Relaxed structures: C2/c Ta2O5(100) on R-3 CaMgC2O6(10-11)

2 cells of Ta2O5(100) on 2 of CaMgC2O6(10-11), with [010] along [1-210]; the film is strained by −0.8% and −1.2% in the plane and +0.5% along its normal. The learned potential PET-MAD placed the film on the substrate, for up to three pairs of terminations. DFT then relaxed up to 6 Å on each side of the interface, with the rest of the substrate held and the rest of the film rigid, and the same atoms of each slab alone.

The interface (20 C, 10 Ca, 10 Mg, 120 O and 24 Ta atoms), relaxed in r2SCAN+rVV10:
184
Lattice="4.7992 0 0 0 10.8837 0 0 0 53.76" pbc="T T F"
O 4.601 6.489 7.254
O 1.514 3.619 7.639
Ca 2.394 5.695 7.572
O 3.517 2.691 8.042
C 0.131 7.304 8.183
C 2.294 2.821 8.315
O 1.379 7.641 8.268
O 4.086 7.708 9.067
O 1.741 2.249 9.336
Mg 0.091 3.424 9.288
Mg 2.429 8.933 9.424
O 0.888 10.18 9.387
O 3.446 4.984 9.495
O 1.296 5.102 10.04
O 3.596 10.374 10.131
C 0.078 10.407 10.32
C 2.531 5.1 10.39
O 4.251 2.74 11.132
O 1.898 8.053 11.168
Ca 2.422 1.189 11.257
Ca 4.796 6.663 11.284
O 0.504 10.729 11.508
O 2.881 5.322 11.588
C 4.783 2.986 12.275
C 2.4 8.382 12.307
O 1.261 2.995 12.404
O 3.675 8.405 12.439
O 4.029 3.195 13.3
Mg 2.4 4.459 13.33
O 1.63 8.637 13.3
Mg 0 9.901 13.33
O 3.17 0.282 13.36
O 0.77 5.724 13.36
O 1.119 0.507 14.216
O 3.518 5.949 14.216
C 2.4 0.529 14.365
C 0 5.97 14.365
O 1.889 3.688 15.174
O 4.288 9.13 15.174
Ca 0 2.268 15.34
Ca 2.4 7.709 15.34
O 2.91 0.847 15.506
O 0.511 6.289 15.506
C 2.4 4.006 16.315
C 0 9.448 16.315
O 3.68 4.028 16.464
O 1.281 9.47 16.464
Mg 2.4 0.076 17.349
O 1.63 4.253 17.319
Mg 0 5.518 17.349
O 4.029 9.695 17.319
O 0.77 1.34 17.38
O 3.17 6.782 17.38
O 3.518 1.565 18.235
O 1.119 7.007 18.235
C 0 1.587 18.384
C 2.4 7.029 18.384
O 4.288 4.746 19.193
O 1.889 10.188 19.193
Ca 2.4 3.326 19.359
Ca 0 8.767 19.359
O 0.511 1.905 19.525
O 2.91 7.347 19.525
C 0 5.064 20.334
C 2.4 10.506 20.334
O 1.281 5.086 20.483
O 3.68 10.528 20.483
O 4.029 5.311 21.338
O 1.63 10.753 21.338
Mg 0 1.134 21.369
O 3.17 2.398 21.399
Mg 2.4 6.576 21.369
O 0.77 7.84 21.399
O 1.127 2.635 22.255
O 3.534 8.055 22.293
C 2.403 2.652 22.396
C 0.012 8.067 22.413
O 4.282 0.307 23.185
O 1.955 5.72 23.165
Ca 0.011 4.376 23.39
Ca 2.356 9.879 23.436
O 2.904 2.972 23.541
O 0.554 8.333 23.547
C 4.684 0.626 24.382
C 2.33 5.999 24.354
O 1.162 0.672 24.589
O 3.584 5.98 24.679
O 3.854 0.835 25.303
Mg 2.31 2.105 25.315
O 1.456 6.203 25.26
Mg 4.752 7.619 25.349
O 3.136 8.775 25.314
O 0.683 3.416 25.608
C 2.441 8.443 26.342
O 3.392 3.355 26.442
C 4.59 3.812 26.443
O 1.215 8.665 26.428
O 0.033 4.804 27.245
Ca 2.472 5.42 27.247
O 3.121 7.77 27.262
O 1.238 1.245 28.794
O 1.241 6.615 28.831
O 1.827 3.952 28.891
O 1.778 9.487 28.863
Ta 2.605 7.878 29.436
O 3.615 6.159 29.48
Ta 0.333 5.035 29.594
O 3.642 0.757 29.688
Ta 2.536 2.325 29.683
O 4.156 3.401 29.726
O 4.196 8.931 29.732
Ta 0.417 10.55 29.669
O 2.031 7.954 31.3
O 1.897 2.488 31.434
O 0.922 5.235 31.386
O 1.031 10.7 31.43
O 4.147 1.695 32.744
O 3.528 4.425 32.743
O 4.169 7.15 32.745
O 3.559 9.856 32.727
Ta 0.276 5.596 33.13
Ta 2.608 8.3 33.059
Ta 0.266 0.143 33.154
Ta 2.628 2.875 33.156
O 1.818 6.545 33.941
O 1.098 9.259 33.948
O 1.806 1.103 33.978
O 1.083 3.821 33.966
O 4.204 0.072 35.059
O 3.493 2.793 35.058
O 4.204 5.513 35.059
O 3.493 8.235 35.058
Ta 2.685 1.011 35.896
Ta 0.212 3.731 35.896
Ta 2.685 6.453 35.896
Ta 0.212 9.173 35.896
O 1.173 2.219 36.29
O 1.723 4.94 36.288
O 1.173 7.66 36.29
O 1.723 10.381 36.288
O 3.414 1.376 37.627
O 4.284 4.099 37.627
O 3.414 6.818 37.627
O 4.284 9.541 37.627
O 1.177 0.538 38.967
O 1.721 3.259 38.966
O 1.177 5.98 38.967
O 1.721 8.701 38.966
Ta 2.686 1.748 39.356
Ta 0.211 4.469 39.356
Ta 2.686 7.189 39.356
Ta 0.211 9.911 39.356
O 4.203 2.688 40.197
O 3.493 5.408 40.197
O 4.203 8.129 40.197
O 3.493 10.849 40.197
O 1.804 1.637 41.288
O 1.093 4.358 41.288
O 1.804 7.079 41.288
O 1.093 9.8 41.288
Ta 0.276 2.589 42.125
Ta 2.624 5.308 42.124
Ta 0.276 8.03 42.125
Ta 2.624 10.75 42.124
O 4.148 1.048 42.518
O 3.547 3.767 42.52
O 4.148 6.49 42.518
O 3.547 9.209 42.52
O 1.919 0.232 43.852
O 0.975 2.953 43.855
O 1.919 5.674 43.852
O 0.975 8.395 43.855
Ta 2.508 0.347 45.646
O 3.651 1.912 45.643
Ta 0.382 3.067 45.649
O 4.036 4.633 45.637
Ta 2.508 5.788 45.646
O 3.651 7.354 45.643
Ta 0.382 8.509 45.649
O 4.036 10.074 45.637
O 1.253 1.553 46.478
O 1.635 4.275 46.478
O 1.253 6.995 46.478
O 1.635 9.717 46.478

The strained slab of C2/c Ta2O5(100) alone (60 O and 24 Ta atoms), relaxed in r2SCAN+rVV10:
84
Lattice="4.7992 0 0 0 10.8837 0 0 0 30.72" pbc="T T F"
O 1.239 1.212 6.512
O 1.641 3.933 6.512
O 1.239 6.654 6.512
O 1.642 9.375 6.512
Ta 2.5 2.401 7.34
Ta 0.381 5.122 7.34
Ta 2.5 7.843 7.34
Ta 0.381 10.564 7.34
O 3.648 0.85 7.382
O 4.032 3.571 7.382
O 3.648 6.292 7.382
O 4.032 9.013 7.382
O 1.905 2.526 9.13
O 0.978 5.247 9.129
O 1.905 7.968 9.13
O 0.978 10.688 9.129
O 4.142 1.696 10.475
O 3.543 4.416 10.474
O 4.142 7.137 10.475
O 3.543 9.858 10.474
Ta 0.271 0.149 10.862
Ta 2.615 2.87 10.861
Ta 0.271 5.59 10.862
Ta 2.615 8.311 10.861
O 1.801 1.105 11.698
O 1.085 3.825 11.698
O 1.801 6.547 11.698
O 1.085 9.267 11.698
O 4.199 0.075 12.795
O 3.488 2.796 12.794
O 4.199 5.517 12.795
O 3.488 8.238 12.794
Ta 2.68 1.014 13.632
Ta 0.207 3.734 13.632
Ta 2.68 6.456 13.632
Ta 0.207 9.176 13.632
O 1.168 2.222 14.027
O 1.718 4.943 14.024
O 1.168 7.663 14.027
O 1.718 10.384 14.024
O 3.409 1.379 15.364
O 4.279 4.103 15.364
O 3.409 6.821 15.364
O 4.279 9.544 15.364
O 1.172 0.541 16.703
O 1.716 3.263 16.702
O 1.172 5.983 16.703
O 1.716 8.704 16.702
Ta 2.681 1.751 17.092
Ta 0.205 4.473 17.092
Ta 2.681 7.193 17.092
Ta 0.205 9.914 17.092
O 4.198 2.691 17.933
O 3.487 5.411 17.933
O 4.198 8.133 17.933
O 3.487 10.852 17.933
O 1.799 1.64 19.024
O 1.088 4.362 19.024
O 1.799 7.082 19.024
O 1.088 9.803 19.024
Ta 0.271 2.592 19.861
Ta 2.619 5.311 19.86
Ta 0.271 8.034 19.861
Ta 2.619 10.753 19.86
O 4.143 1.051 20.254
O 3.542 3.77 20.257
O 4.143 6.493 20.254
O 3.542 9.212 20.257
O 1.914 0.235 21.589
O 0.969 2.956 21.592
O 1.914 5.677 21.589
O 0.969 8.398 21.592
Ta 2.503 0.35 23.383
O 3.646 1.915 23.379
Ta 0.377 3.07 23.385
O 4.031 4.636 23.373
Ta 2.503 5.792 23.383
O 3.646 7.357 23.379
Ta 0.377 8.512 23.385
O 4.031 10.078 23.373
O 1.248 1.556 24.214
O 1.63 4.278 24.215
O 1.248 6.998 24.214
O 1.63 9.72 24.215
